Relaxed crystal structures

Y2Ti3B2 (P63/mmc), relaxed in r2SCAN:
{"group": "P6_3/mmc", "cell": {"a": 3.142, "c": 28.08}, "sites": [["Y", "4f", "1/3", "2/3", 0.0942], ["Ti", "2a", 0, 0, 0], ["Ti", "4f", "1/3", "2/3", 0.6958], ["B", "2b", 0, 0, 0.25], ["B", "2c", "1/3", "2/3", 0.25]]}

Y2Ti3B2 (Pmmn), relaxed in r2SCAN:
{"group": "Pmmn", "origin": 2, "cell": {"a": 3.283, "b": 3.116, "c": 23.66}, "sites": [["Ti", "2b", 0.25, 0.75, 0.0381], ["B", "2b", 0.75, 0.25, 0.0683], ["B", "2a", 0.75, 0.75, 0.1092], ["Ti", "2a", 0.25, 0.25, 0.1418], ["Ti", "2a", 0.75, 0.75, 0.2174], ["Y", "2a", 0.25, 0.25, 0.3165], ["Y", "2a", 0.75, 0.75, 0.4395]]}

Y2Ti3B2 (Cm), relaxed in r2SCAN:
{"group": "Cm", "cell": {"a": 123.943, "b": 3.361, "c": 6.059, "beta": 92.72}, "sites": [["Y", "2a", 0, 0, 0], ["Y", "2a", 0.0163, 0, 0.5155], ["Y", "2a", 0.0517, 0, 0.0497], ["Y", "2a", 0.0683, 0, 0.5654], ["Y", "2a", 0.1025, 0, 0.0993], ["Y", "2a", 0.3704, 0, 0.8706], ["Y", "2a", 0.3872, 0, 0.3898], ["Y", "2a", 0.4223, 0, 0.9245], ["Y", "2a", 0.4385, 0, 0.4402], ["Y", "2a", 0.4741, 0, 0.9749], ["Y", "2a", 0.4903, 0, 0.4905], ["Y", "2a", 0.5259, 0, 0.0249], ["Y", "2a", 0.5421, 0, 0.5405], ["Y", "2a", 0.5773, 0, 0.0748], ["Y", "2a", 0.594, 0, 0.5892], ["Y", "2a", 0.8617, 0, 0.3644], ["Y", "2a", 0.8962, 0, 0.8977], ["Y", "2a", 0.9127, 0, 0.4149], ["Y", "2a", 0.9482, 0, 0.9496], ["Y", "2a", 0.9644, 0, 0.4655], ["Ti", "2a", 0.132, 0, 0.0971], ["Ti", "2a", 0.1338, 0, 0.633], ["Ti", "2a", 0.1609, 0, 0.168], ["Ti", "2a", 0.1607, 0, 0.6656], ["Ti", "2a", 0.1804, 0, 0.4357], ["Ti", "2a", 0.1804, 0, 0.9346], ["Ti", "2a", 0.2291, 0, 0.2326], ["Ti", "2a", 0.2291, 0, 0.7325], ["Ti", "2a", 0.2485, 0, 0.0015], ["Ti", "2a", 0.2485, 0, 0.5014], ["Ti", "2a", 0.2972, 0, 0.2994], ["Ti", "2a", 0.2972, 0, 0.798], ["Ti", "2a", 0.3167, 0, 0.0694], ["Ti", "2a", 0.3168, 0, 0.5688], ["Ti", "2a", 0.3431, 0, 0.5788], ["Ti", "2a", 0.3456, 0, 0.0635], ["Ti", "2a", 0.619, 0, 0.8193], ["Ti", "2a", 0.6211, 0, 0.3534], ["Ti", "2a", 0.6463, 0, 0.3866], ["Ti", "2a", 0.6464, 0, 0.9114], ["Ti", "2a", 0.6951, 0, 0.1996], ["Ti", "2a", 0.6951, 0, 0.6993], ["Ti", "2a", 0.7145, 0, 0.4683], ["Ti", "2a", 0.7145, 0, 0.9684], ["Ti", "2a", 0.7631, 0, 0.2656], ["Ti", "2a", 0.7631, 0, 0.7657], ["Ti", "2a", 0.7826, 0, 0.0346], ["Ti", "2a", 0.7826, 0, 0.5347], ["Ti", "2a", 0.8312, 0, 0.8391], ["Ti", "2a", 0.8316, 0, 0.3126], ["B", "2a", 0.2007, 0, 0.455], ["B", "2a", 0.2007, 0, 0.955], ["B", "2a", 0.2088, 0, 0.2127], ["B", "2a", 0.2088, 0, 0.7128], ["B", "2a", 0.2688, 0, 0.0212], ["B", "2a", 0.2688, 0, 0.5212], ["B", "2a", 0.2769, 0, 0.279], ["B", "2a", 0.2769, 0, 0.7791], ["B", "2a", 0.6668, 0, 0.4226], ["B", "2a", 0.6668, 0, 0.9217], ["B", "2a", 0.6748, 0, 0.1796], ["B", "2a", 0.6746, 0, 0.6798], ["B", "2a", 0.7348, 0, 0.4881], ["B", "2a", 0.7348, 0, 0.9881], ["B", "2a", 0.7428, 0, 0.2459], ["B", "2a", 0.7428, 0, 0.7459], ["B", "2a", 0.8029, 0, 0.0543], ["B", "2a", 0.803, 0, 0.5544], ["B", "2a", 0.8108, 0, 0.3125], ["B", "2a", 0.8108, 0, 0.8118]]}

Y2Ti3B2 (P2/c), relaxed in r2SCAN:
{"group": "P2/n", "cell": {"a": 7.094, "b": 26.673, "c": 6.879, "beta": 92.86}, "sites": [["Ti", "2f", 0.75, 0.0337, 0.25], ["Ti", "4g", 0.1499, 0.0337, 0.05], ["Ti", "4g", 0.9501, 0.0338, 0.6505], ["B", "2f", 0.25, 0.0617, 0.75], ["B", "4g", 0.6503, 0.0618, 0.55], ["B", "4g", 0.4502, 0.0615, 0.1497], ["B", "2e", 0.75, 0.0973, 0.75], ["B", "4g", 0.1501, 0.0972, 0.5504], ["B", "4g", 0.9495, 0.0972, 0.1504], ["Ti", "2e", 0.25, 0.1268, 0.25], ["Ti", "4g", 0.6486, 0.1276, 0.0495], ["Ti", "4g", 0.45, 0.1277, 0.6476], ["Ti", "2e", 0.75, 0.2, 0.75], ["Ti", "4g", 0.151, 0.1939, 0.5581], ["Ti", "4g", 0.9393, 0.1944, 0.1565], ["Y", "4g", 0.0705, 0.2901, -0.0672], ["Y", "4g", 0.5895, 0.2904, 0.0518], ["Y", "2e", 0.25, 0.3971, 0.25], ["Y", "2e", 0.75, 0.3937, 0.75], ["Y", "2f", 0.75, 0.4056, 0.25], ["Y", "2f", 0.25, 0.4039, 0.75], ["Y", "2c", 0, 0.5, 0], ["Y", "2b", 0.5, 0.5, 0]]}

Y2Ti3B2 (Pmmn), relaxed in r2SCAN:
{"group": "Pmmn", "origin": 2, "cell": {"a": 3.31, "b": 3.126, "c": 116.451}, "sites": [["Ti", "2b", 0.25, 0.75, 0.0077], ["B", "2b", 0.75, 0.25, 0.0138], ["B", "2a", 0.75, 0.75, 0.0224], ["Ti", "2a", 0.25, 0.25, 0.0284], ["Ti", "2a", 0.75, 0.75, 0.0439], ["B", "2a", 0.25, 0.25, 0.0499], ["B", "2b", 0.25, 0.75, 0.0585], ["Ti", "2b", 0.75, 0.25, 0.0646], ["Ti", "2b", 0.25, 0.75, 0.08], ["B", "2b", 0.75, 0.25, 0.0861], ["B", "2a", 0.75, 0.75, 0.0947], ["Ti", "2a", 0.25, 0.25, 0.1007], ["Ti", "2a", 0.75, 0.75, 0.1162], ["B", "2a", 0.25, 0.25, 0.1222], ["B", "2b", 0.25, 0.75, 0.1309], ["Ti", "2b", 0.75, 0.25, 0.1369], ["Ti", "2b", 0.25, 0.75, 0.1524], ["B", "2b", 0.75, 0.25, 0.1585], ["B", "2a", 0.75, 0.75, 0.1669], ["Ti", "2a", 0.25, 0.25, 0.1732], ["Ti", "2a", 0.75, 0.75, 0.1887], ["Ti", "2a", 0.25, 0.25, 0.2033], ["Ti", "2a", 0.75, 0.75, 0.2176], ["Ti", "2a", 0.25, 0.25, 0.2325], ["Ti", "2a", 0.75, 0.75, 0.2472], ["Y", "2a", 0.25, 0.25, 0.2671], ["Y", "2a", 0.75, 0.75, 0.2921], ["Y", "2a", 0.25, 0.25, 0.3165], ["Y", "2a", 0.75, 0.75, 0.341], ["Y", "2a", 0.25, 0.25, 0.3655], ["Y", "2a", 0.75, 0.75, 0.3899], ["Y", "2a", 0.25, 0.25, 0.4144], ["Y", "2a", 0.75, 0.75, 0.4388], ["Y", "2a", 0.25, 0.25, 0.4633], ["Y", "2a", 0.75, 0.75, 0.4878]]}

Y2Ti3B2 (P2/m), relaxed in r2SCAN:
{"group": "P2/m", "cell": {"a": 61.981, "b": 3.353, "c": 6.063, "beta": 91.4}, "sites": [["B", "2n", 0.008, 0.5, 0.127], ["B", "2n", 0.0081, 0.5, 0.627], ["Ti", "2m", 0.0195, 0, 0.3798], ["Ti", "2m", 0.0195, 0, 0.88], ["Ti", "2n", 0.0485, 0.5, 0.1372], ["Ti", "2n", 0.0486, 0.5, 0.6371], ["B", "2m", 0.0599, 0, 0.39], ["B", "2m", 0.0599, 0, 0.8899], ["B", "2m", 0.0761, 0, 0.144], ["B", "2m", 0.076, 0, 0.644], ["Ti", "2n", 0.0874, 0.5, 0.3966], ["Ti", "2n", 0.0874, 0.5, 0.8971], ["Ti", "2m", 0.1166, 0, 0.1542], ["Ti", "2m", 0.1166, 0, 0.6541], ["B", "2n", 0.1281, 0.5, 0.4071], ["B", "2n", 0.1281, 0.5, 0.907], ["B", "2n", 0.1439, 0.5, 0.161], ["B", "2n", 0.1438, 0.5, 0.661], ["Ti", "2m", 0.1557, 0, 0.4134], ["Ti", "2m", 0.1557, 0, 0.9144], ["Ti", "2n", 0.1852, 0.5, 0.1713], ["Ti", "2n", 0.1844, 0.5, 0.6711], ["Ti", "2m", 0.2123, 0, 0.4502], ["Ti", "2m", 0.2123, 0, 0.906], ["Ti", "2n", 0.2336, 0.5, 0.1834], ["Y", "2n", 0.254, 0.5, 0.6885], ["Y", "2m", 0.2765, 0, 0.1941], ["Y", "2m", 0.3089, 0, 0.7022], ["Y", "2n", 0.3288, 0.5, 0.2072], ["Y", "2n", 0.3606, 0.5, 0.7151], ["Y", "2m", 0.3802, 0, 0.22], ["Y", "2m", 0.4126, 0, 0.7282], ["Y", "2n", 0.4321, 0.5, 0.233], ["Y", "2n", 0.4643, 0.5, 0.7411], ["Y", "2m", 0.4838, 0, 0.2459]]}

Y2Ti3B2 (P21/c), relaxed in r2SCAN:
{"group": "P2_1/c", "cell": {"a": 29.72, "b": 6.112, "c": 5.532, "beta": 92.92}, "sites": [["Y", "4e", 0.0317, 0.0736, 0.2589], ["Y", "4e", 0.0949, 0.5749, 0.2766], ["Y", "4e", 0.1581, 0.0728, 0.2931], ["Y", "4e", 0.2233, 0.5666, 0.313], ["Ti", "4e", 0.2718, 0.0899, 0.3166], ["Ti", "4e", 0.3203, 0.6806, 0.1776], ["Ti", "4e", 0.3431, 0.1721, 0.0017], ["Ti", "4e", 0.4031, 0.6774, 0.5002], ["Ti", "4e", 0.4254, 0.1776, 0.3326], ["Ti", "4e", 0.4891, 0.6775, 0.8345], ["B", "4e", 0.3584, 0.5252, 0.8559], ["B", "4e", 0.3851, 0.0285, 0.6494], ["B", "4e", 0.4449, 0.5304, 0.1839], ["B", "4e", 0.4704, 0.0298, 0.9823]]}
